Relaxed structures: P63/mmc InGaO3(11-20) on Pnnm FeSe2(101)

1 cell of InGaO3(11-20) on 2 of FeSe2(101), with [1-100] along [010]; the film is strained by −0.1% and −0.9% in the plane and +0.7% along its normal. The learned potential PET-MAD placed the film on the substrate, for up to three pairs of terminations. DFT then relaxed up to 6 Å on each side of the interface, with the rest of the substrate held and the rest of the film rigid, and the same atoms of each slab alone.

The interface (32 Fe, 22 Ga, 22 In, 66 O and 64 Se atoms), relaxed in r2SCAN+rVV10:
206
Lattice="5.745 0 0 0 11.9186 0 0 0 53.76" pbc="T T F"
Se 2.106 2.134 6.909
Se 0.755 5.115 6.907
Se 2.106 8.094 6.909
Se 0.755 11.074 6.907
Fe 2.791 0.012 7.633
Fe 0.078 2.991 7.631
Fe 2.791 5.971 7.633
Fe 0.078 8.95 7.631
Se 4.98 0.79 8.008
Se 3.631 3.77 8.006
Se 4.98 6.749 8.008
Se 3.631 9.729 8.006
Se 2.111 0.094 9.757
Se 0.758 3.074 9.756
Se 2.111 6.053 9.757
Se 0.758 9.033 9.756
Fe 0.002 0.926 10.318
Fe 2.87 3.907 10.318
Fe 0.002 6.885 10.318
Fe 2.87 9.866 10.318
Se 3.629 1.742 10.931
Se 4.986 4.72 10.932
Se 3.629 7.701 10.931
Se 4.986 10.68 10.932
Se 0.75 0.949 12.566
Se 2.122 3.929 12.566
Se 0.75 6.908 12.566
Se 2.122 9.888 12.566
Fe 2.873 1.764 13.176
Fe 0 4.744 13.176
Fe 2.873 7.723 13.176
Fe 0 10.703 13.176
Se 4.995 2.579 13.786
Se 3.623 5.559 13.786
Se 4.995 8.539 13.786
Se 3.623 11.518 13.786
Se 2.122 1.788 15.425
Se 0.75 4.768 15.425
Se 2.122 7.747 15.425
Se 0.75 10.727 15.425
Fe 0 2.603 16.035
Fe 2.873 5.583 16.035
Fe 0 8.562 16.035
Fe 2.873 11.542 16.035
Se 4.995 0.439 16.645
Se 3.623 3.418 16.645
Se 4.995 6.398 16.645
Se 3.623 9.377 16.645
Se 0.75 2.627 18.284
Se 2.122 5.607 18.284
Se 0.75 8.586 18.284
Se 2.122 11.566 18.284
Fe 0 0.463 18.894
Fe 2.873 3.442 18.894
Fe 0 6.422 18.894
Fe 2.873 9.402 18.894
Se 3.623 1.278 19.504
Se 4.995 4.257 19.504
Se 3.623 7.237 19.504
Se 4.995 10.216 19.504
Se 0.75 0.487 21.143
Se 2.122 3.466 21.143
Se 0.75 6.446 21.143
Se 2.122 9.425 21.143
Fe 2.873 1.302 21.753
Fe 0 4.281 21.753
Fe 2.873 7.261 21.753
Fe 0 10.241 21.753
Se 4.995 2.117 22.363
Se 3.623 5.096 22.363
Se 4.995 8.076 22.363
Se 3.623 11.056 22.363
Se 2.117 1.318 24.009
Se 0.757 4.286 24
Se 2.118 7.276 23.995
Se 0.751 10.263 23.995
Fe 5.741 2.123 24.63
Fe 2.875 5.103 24.602
Fe 5.741 8.092 24.594
Fe 2.871 11.064 24.591
Se 3.62 2.964 25.221
Se 5.001 5.939 25.182
Se 3.616 8.931 25.192
Se 5.005 11.892 25.241
Se 0.757 8.159 26.846
Se 2.117 11.12 26.847
Se 0.75 2.176 26.943
Se 2.109 5.17 26.877
Fe 5.708 6.005 27.349
Fe 2.91 3.007 27.392
Fe 2.912 8.961 27.378
Fe 5.723 11.857 27.492
Se 3.611 0.82 27.942
Se 3.634 6.871 27.887
Se 5.015 3.863 28.008
Se 4.978 9.758 28.006
O 0.659 11.456 29.772
O 0.423 7.436 30.002
O 2.485 9.145 29.982
O 2.242 3.114 30.053
Ga 0.637 9.415 30.104
In 2.349 0.799 30.224
In 2.392 6.708 30.243
O 4.389 1.619 30.299
O 4.007 5.299 30.328
Ga 4.103 3.45 30.401
O 3.29 11.354 31.649
In 5.279 0.331 31.696
Ga 1.397 3.456 31.749
O 1.474 5.414 31.714
In 5.268 6.322 31.713
Ga 3.4 9.444 31.679
O 5.359 9.601 31.684
O 1.337 1.495 31.921
O 5.282 3.582 31.894
O 3.465 7.539 31.872
O 4.297 1.479 33.411
O 2.382 3.487 33.417
In 2.411 6.418 33.447
O 0.494 7.481 33.367
Ga 0.519 9.404 33.426
O 2.442 9.471 33.403
O 0.47 11.332 33.444
In 2.402 0.428 33.453
Ga 4.292 3.432 33.486
O 4.305 5.406 33.482
In 5.276 0.477 35.096
O 1.448 1.505 35.095
Ga 1.444 3.457 35.096
O 5.267 3.458 35.096
O 1.449 5.409 35.097
In 5.276 6.436 35.096
O 3.359 7.463 35.095
Ga 3.363 9.416 35.097
O 5.284 9.417 35.097
O 3.357 11.368 35.096
In 2.403 0.477 36.769
O 4.32 1.505 36.768
O 2.395 3.458 36.769
Ga 4.316 3.457 36.769
O 4.322 5.409 36.77
In 2.403 6.436 36.769
O 0.487 7.463 36.768
Ga 0.49 9.416 36.77
O 2.412 9.417 36.77
O 0.484 11.368 36.769
In 5.276 0.477 38.441
O 1.448 1.505 38.441
Ga 1.444 3.457 38.442
O 5.267 3.458 38.442
O 1.449 5.409 38.443
In 5.276 6.436 38.442
O 3.359 7.463 38.441
Ga 3.363 9.416 38.443
O 5.284 9.417 38.443
O 3.357 11.368 38.442
In 2.403 0.477 40.114
O 4.32 1.505 40.113
O 2.395 3.458 40.115
Ga 4.316 3.457 40.115
O 4.322 5.409 40.116
In 2.403 6.436 40.115
O 0.487 7.463 40.114
Ga 0.49 9.416 40.116
O 2.412 9.417 40.116
O 0.484 11.368 40.115
In 5.276 0.477 41.787
O 1.448 1.505 41.786
Ga 1.444 3.457 41.788
O 5.267 3.458 41.788
O 1.449 5.409 41.788
In 5.276 6.436 41.788
O 3.359 7.463 41.787
Ga 3.363 9.416 41.789
O 5.284 9.417 41.789
O 3.357 11.368 41.788
In 2.416 0.534 43.436
O 4.338 1.524 43.43
Ga 4.271 3.47 43.419
In 2.391 6.493 43.437
O 0.47 7.482 43.431
Ga 0.537 9.428 43.42
O 2.345 3.382 43.476
O 4.281 5.409 43.49
O 2.461 9.344 43.477
O 0.528 11.368 43.489
O 1.299 5.396 44.949
O 3.511 11.357 44.946
O 5.167 3.339 45.11
Ga 1.32 3.435 45.121
O 5.385 9.302 45.111
Ga 3.488 9.395 45.121
In 5.283 0.55 45.236
O 1.45 1.474 45.218
In 5.27 6.508 45.236
O 3.358 7.433 45.216
Ga 3.973 3.413 46.588
Ga 0.835 9.372 46.588
In 2.437 0.118 46.666
In 2.371 6.08 46.666
O 4.024 1.534 46.832
O 2.158 3.781 46.757
O 0.785 7.493 46.834
O 2.651 9.742 46.757
O 4.312 5.281 46.869
O 0.496 11.24 46.871

The strained slab of P63/mmc InGaO3(11-20) alone (22 Ga, 22 In and 66 O atoms), relaxed in r2SCAN+rVV10:
110
Lattice="5.745 0 0 0 11.9186 0 0 0 30.24" pbc="T T F"
O 4.024 1.518 6.723
O 4.311 5.261 6.709
O 0.781 7.477 6.723
O 0.494 11.22 6.709
O 2.163 3.758 6.807
O 2.642 9.717 6.808
In 2.437 0.104 6.902
In 2.368 6.064 6.902
Ga 3.974 3.395 6.973
Ga 0.831 9.355 6.973
In 5.282 0.544 8.331
O 1.46 1.456 8.345
In 5.267 6.503 8.331
O 3.345 7.415 8.345
O 5.172 3.303 8.447
Ga 1.321 3.417 8.439
O 5.378 9.262 8.447
Ga 3.483 9.376 8.44
O 1.295 5.376 8.61
O 3.51 11.335 8.609
In 2.414 0.507 10.126
O 4.334 1.506 10.134
O 2.345 3.368 10.084
Ga 4.272 3.447 10.139
O 4.285 5.381 10.067
In 2.391 6.466 10.126
O 0.47 7.465 10.134
O 2.459 9.328 10.085
Ga 0.532 9.406 10.139
O 0.52 11.34 10.067
In 5.275 0.456 11.773
O 1.447 1.483 11.772
Ga 1.443 3.435 11.774
O 5.266 3.436 11.774
O 1.449 5.387 11.775
In 5.275 6.415 11.774
O 3.358 7.442 11.773
Ga 3.362 9.394 11.775
O 5.283 9.396 11.775
O 3.356 11.347 11.774
In 2.402 0.456 13.446
O 4.319 1.483 13.445
O 2.394 3.436 13.447
Ga 4.315 3.435 13.447
O 4.321 5.387 13.447
In 2.402 6.415 13.447
O 0.486 7.442 13.446
Ga 0.489 9.394 13.448
O 2.411 9.396 13.448
O 0.483 11.347 13.447
In 5.275 0.456 15.119
O 1.447 1.483 15.118
Ga 1.443 3.435 15.12
O 5.266 3.436 15.12
O 1.449 5.387 15.12
In 5.275 6.415 15.12
O 3.358 7.442 15.119
Ga 3.362 9.394 15.121
O 5.283 9.396 15.121
O 3.356 11.347 15.12
In 2.402 0.456 16.792
O 4.319 1.483 16.791
O 2.394 3.436 16.793
Ga 4.315 3.435 16.793
O 4.321 5.387 16.793
In 2.402 6.415 16.792
O 0.486 7.442 16.792
Ga 0.489 9.394 16.794
O 2.411 9.396 16.794
O 0.483 11.347 16.793
In 5.275 0.456 18.465
O 1.447 1.483 18.464
Ga 1.443 3.435 18.465
O 5.266 3.436 18.465
O 1.449 5.387 18.466
In 5.275 6.415 18.465
O 3.358 7.442 18.465
Ga 3.362 9.394 18.467
O 5.283 9.396 18.467
O 3.356 11.347 18.465
In 2.415 0.513 20.114
O 4.337 1.502 20.107
Ga 4.27 3.448 20.097
In 2.39 6.471 20.114
O 0.469 7.46 20.109
Ga 0.536 9.406 20.098
O 2.344 3.36 20.154
O 4.28 5.387 20.168
O 2.46 9.323 20.155
O 0.527 11.347 20.167
O 1.298 5.374 21.627
O 3.51 11.335 21.624
O 5.166 3.317 21.788
Ga 1.319 3.413 21.798
O 5.385 9.28 21.788
Ga 3.488 9.373 21.798
In 5.282 0.529 21.913
O 1.449 1.452 21.895
In 5.269 6.486 21.914
O 3.357 7.412 21.894
In 2.436 0.097 23.344
Ga 3.972 3.391 23.265
In 2.37 6.058 23.344
Ga 0.834 9.35 23.266
O 2.157 3.759 23.434
O 2.65 9.72 23.434
O 4.023 1.512 23.509
O 4.311 5.259 23.547
O 0.784 7.471 23.512
O 0.495 11.219 23.549
